Relaxed surfaces of Ag2CdSnSe2S2 (C2)

Miller indices refer to the conventional cell with roughly a = 13.5 Å, b = 5.9 Å, c = 6.0 Å, beta = 115.9°. A slab's termination, or an adsorbate's site, needn't be the most stable one. Unless it was free, the lattice is the bulk crystal's, which may come from another functional.

A (100) slab (6 Ag, 3 Cd, 6 S, 6 Se and 3 Sn atoms), relaxed in r2SCAN+rVV10:
24
Lattice="5.8115 0 0 0 5.8397 0 0 0 32.5892" pbc="T T F"
Ag 0.043 0.065 8.467
Se 4.22 1.874 8.627
S 1.607 4.182 8.77
Cd 2.933 0.074 10.177
Sn 0.046 3.029 10.244
S 1.369 1.535 11.633
Se 4.465 4.469 11.823
Ag 2.874 2.818 13.151
Ag 5.805 0.368 13.377
Se 1.532 4.546 14.723
S 4.263 1.592 14.877
Sn 2.932 0.14 16.295
Cd 5.805 3.059 16.295
S 4.263 4.527 17.712
Se 1.532 1.573 17.866
Ag 5.805 5.751 19.213
Ag 2.874 3.301 19.438
Se 4.465 1.65 20.766
S 1.369 4.584 20.956
Sn 0.046 3.09 22.345
Cd 2.933 0.205 22.412
S 1.607 1.936 23.819
Se 4.22 4.244 23.963
Ag 0.043 0.214 24.122

A (100) slab (6 Ag, 3 Cd, 6 S, 6 Se and 3 Sn atoms), relaxed in r2SCAN+rVV10 with the first 12 atoms held:
24
Lattice="5.8115 0 0 0 5.8397 0 0 0 31.1366" pbc="T T F"
S 4.319 4.468 11.653
Se 1.518 1.445 11.806
Ag 2.871 3.205 13.265
Ag 5.777 5.694 13.271
Se 4.424 1.614 14.73
S 1.413 4.431 14.884
Cd 2.922 0.093 16.301
Sn 0.048 3.013 16.301
S 1.413 1.595 17.718
Se 4.424 4.411 17.871
Ag 5.777 0.331 19.33
Ag 2.871 2.821 19.336
Ag 1.309 1.273 7.982
Ag 3.366 3.044 8.174
Se 1.322 4.37 8.361
S 4.718 1.191 8.624
Sn 2.946 0.029 10.14
Cd 5.793 2.939 10.303
Se 1.504 4.567 20.715
S 4.312 1.552 20.882
Sn 2.954 0.108 22.363
Cd 5.797 3.076 22.403
S 4.321 4.594 23.744
Se 1.528 1.531 23.858
